Relaxed crystal structures

LaNiIO6 (P312), relaxed in r2SCAN:
{"group": "P312", "cell": {"a": 5.194, "c": 5.175}, "sites": [["La", "1a", 0, 0, 0], ["Ni", "1d", "1/3", "2/3", 0.5], ["I", "1f", "2/3", "1/3", 0.5], ["O", "6l", 0.3807, 0.024, 0.7078]]}

Ba2La2CoTe2O12 (R-3), relaxed in r2SCAN:
{"group": "R-3", "cell": {"a": 5.714, "c": 27.725}, "sites": [["Ba", "6c", 0, 0, 0.1365], ["La", "6c", 0, 0, 0.2895], ["Co", "3a", 0, 0, 0], ["Te", "6c", 0, 0, 0.4147], ["O", "18f", -0.0038, 0.4586, 0.8846], ["O", "18f", 0.0275, 0.5753, 0.2958]]}

La2Mn2O3Se2 (I4/mmm), relaxed in r2SCAN:
{"group": "I4/mmm", "cell": {"a": 4.11, "c": 19.154}, "sites": [["La", "4e", 0, 0, 0.1867], ["Mn", "4c", 0, 0.5, 0], ["O", "2a", 0, 0, 0], ["O", "4d", 0, 0.5, 0.25], ["Se", "4e", 0, 0, 0.401]]}

La2Mn2O3S2 (I4/mmm), relaxed in r2SCAN:
{"group": "I4/mmm", "cell": {"a": 4.072, "c": 18.336}, "sites": [["La", "4e", 0, 0, 0.1831], ["Mn", "4c", 0, 0.5, 0], ["O", "2a", 0, 0, 0], ["O", "4d", 0, 0.5, 0.25], ["S", "4e", 0, 0, 0.4038]]}

LaGdO2 (I41/amd), relaxed in r2SCAN:
{"group": "I4_1/amd", "origin": 1, "cell": {"a": 5.021, "c": 10.023}, "sites": [["La", "4a", 0, 0, 0], ["Gd", "4b", 0, 0, 0.5], ["O", "8e", 0, 0, 0.2583]]}
